Relaxed structures from a DFT study of one Ni atom on free-standing monolayer 1H-MoTe2 with two Te vacancies, one in each face and as close as they can be

They can include metastable forms and reference structures, such as a clean host or a free molecule. Learned potentials proposed many of the starting structures, and made any amorphous part.

A slab (Mo21NiTe40, net moment 2 μB), relaxed in r2SCAN+rVV10:
62
Lattice="15.928 3.0653 0 -10.6187 12.2614 0 0 0 18" pbc="T T F"
Te 1.694 2.894 7.143
Te -1.732 2.957 7.089
Te 5.285 3.034 7.142
Te 8.871 3.069 7.118
Te 12.516 3.097 7.087
Te -3.541 6.129 7.147
Te -0.001 6.101 7.128
Te 7.062 6.139 7.124
Te 10.611 6.151 7.094
Te 5.301 9.218 7.148
Te 0.026 12.28 7.12
Te 3.64 12.4 7.145
Te 3.509 6.062 7.153
Te -5.35 9.222 7.209
Te -1.772 9.2 7.163
Te 1.806 9.224 7.159
Te 8.825 9.26 7.169
Te -3.574 12.25 7.174
Te -7.267 12.239 7.346
Te 6.988 12.445 7.351
Mo 14.433 3.936 8.849
Mo 1.185 0.827 8.92
Mo -0.026 4.023 8.906
Mo 3.497 3.986 8.942
Mo 7.08 4.09 8.913
Mo 10.671 4.114 8.884
Mo -1.753 7.127 8.934
Mo 1.758 7.134 8.929
Mo 5.282 7.14 8.927
Mo 12.397 7.101 8.896
Mo 8.85 7.161 8.913
Mo 0.023 10.248 8.929
Mo 3.588 10.292 8.945
Mo -1.744 13.288 8.921
Mo 1.812 13.341 8.901
Mo 5.168 13.884 8.926
Mo 5.304 1.053 8.979
Mo -5.292 7.165 8.974
Mo -3.546 10.199 8.98
Mo 7.029 10.211 8.979
Mo -6.998 10.171 9.149
Ni -9.08 11.384 10.621
Te -1.734 2.918 10.672
Te 1.659 2.863 10.706
Te 5.322 3.099 10.74
Te 8.899 3.089 10.688
Te 12.535 3.118 10.66
Te -3.504 6.066 10.72
Te 0.003 6.075 10.719
Te 3.505 6.068 10.71
Te 7.077 6.132 10.706
Te 10.628 6.125 10.695
Te -1.722 9.183 10.731
Te 1.797 9.22 10.711
Te 5.265 9.166 10.745
Te 8.853 9.174 10.741
Te -3.491 12.27 10.744
Te 0.051 12.302 10.711
Te 3.636 12.448 10.711
Te -5.209 9.135 10.867
Te 7.102 12.121 10.906
Te -6.924 12.298 10.913

A slab (Mo21NiTe40, net moment 2 μB), relaxed in r2SCAN+rVV10:
62
Lattice="15.928 3.0653 0 -10.6187 12.2614 0 0 0 18" pbc="T T F"
Te -1.751 3.024 7.119
Te 1.751 3.02 7.128
Te 12.434 3.072 7.126
Te -7.12 12.264 7.119
Te 3.561 12.3 7.119
Te 7.049 12.302 7.129
Te 8.85 3.065 7.163
Te -3.539 6.134 7.168
Te 3.534 6.131 7.163
Te 7.076 6.134 7.166
Te -1.772 9.195 7.16
Te 1.761 9.196 7.168
Te 8.847 9.201 7.163
Te -3.537 12.256 7.168
Te 5.29 3.053 7.308
Te -0.004 6.08 7.313
Te 10.637 6.123 7.309
Te -5.352 9.22 7.314
Te 5.304 9.223 7.309
Te 0.042 12.285 7.314
Ni 0.001 0 9.003
Mo 1.952 1.115 9.001
Mo -0.005 3.871 8.999
Mo 10.64 3.952 9
Mo -3.408 4.136 9
Mo 3.41 4.138 8.999
Mo 7.161 4.134 8.999
Mo 13.987 4.195 9
Mo -5.318 7.052 9.001
Mo 5.303 7.061 9
Mo -1.859 7.2 9
Mo 1.855 7.196 8.999
Mo 8.765 7.205 9
Mo -0.002 10.118 8.999
Mo -7.263 10.329 9
Mo -3.455 10.268 9
Mo 3.426 10.309 9
Mo 7.185 10.307 9.001
Mo -5.33 13.144 9
Mo 5.298 13.08 9.001
Mo -1.853 13.339 9
Mo 1.956 13.389 8.999
Te 5.291 3.053 10.691
Te -0.004 6.08 10.686
Te 10.637 6.123 10.691
Te -5.352 9.22 10.687
Te 5.304 9.222 10.691
Te 0.041 12.285 10.686
Te 8.85 3.065 10.836
Te -3.538 6.134 10.832
Te 3.534 6.131 10.836
Te 7.076 6.133 10.833
Te -1.772 9.195 10.84
Te 1.761 9.196 10.831
Te 8.847 9.201 10.838
Te -3.536 12.256 10.832
Te -1.751 3.024 10.88
Te 1.751 3.021 10.871
Te 12.434 3.072 10.873
Te -7.12 12.264 10.881
Te 3.559 12.299 10.881
Te 7.049 12.302 10.873

A slab (Mo21NiTe40, net moment 2 μB), relaxed in r2SCAN+rVV10:
62
Lattice="15.928 3.0653 0 -10.6187 12.2614 0 0 0 18" pbc="T T F"
Te -1.703 2.936 7.206
Te 1.705 2.921 7.211
Te 5.3 3.051 7.21
Te 8.891 3.072 7.214
Te 12.544 3.082 7.212
Te -3.532 6.101 7.218
Te 0.003 6.1 7.214
Te 3.521 6.09 7.215
Te 7.077 6.132 7.209
Te 10.633 6.132 7.21
Te -5.341 9.208 7.214
Te -1.771 9.196 7.216
Te 1.79 9.22 7.219
Te 5.299 9.211 7.211
Te 8.819 9.232 7.215
Te -7.227 12.267 7.206
Te -3.572 12.269 7.218
Te 0.023 12.281 7.214
Te 3.617 12.386 7.208
Te 6.984 12.39 7.214
Mo 1.469 0.839 8.992
Mo 5.244 1.021 9.002
Mo 14.466 3.921 8.993
Mo 0.001 4.031 9.004
Mo 3.51 4.023 9.001
Mo 7.09 4.082 9.002
Mo 10.686 4.095 9.002
Mo -1.765 7.136 9.003
Mo 1.771 7.147 9.003
Mo 5.297 7.145 9.002
Mo 12.42 7.098 9.002
Mo -5.317 7.153 9.003
Mo 8.846 7.166 9.002
Mo -7.13 10.244 9.005
Mo -3.558 10.221 9.003
Mo 0.01 10.231 9.003
Mo 3.569 10.275 9.004
Mo 7.036 10.275 9.003
Mo -1.768 13.289 9.003
Mo 1.815 13.314 9.005
Mo 5.298 13.637 8.996
Ni 0 0.004 10.788
Te -1.705 2.922 10.773
Te 1.705 2.907 10.768
Te 5.302 3.053 10.793
Te 8.891 3.074 10.788
Te 12.555 3.09 10.768
Te -3.532 6.099 10.788
Te 0.003 6.102 10.792
Te 3.523 6.089 10.788
Te 7.077 6.131 10.794
Te 10.631 6.132 10.793
Te -5.338 9.207 10.793
Te -1.771 9.196 10.79
Te 1.791 9.219 10.789
Te 5.3 9.207 10.794
Te 8.819 9.23 10.789
Te -7.238 12.277 10.773
Te -3.573 12.27 10.788
Te 0.02 12.28 10.793
Te 3.628 12.391 10.775
Te 6.973 12.396 10.77
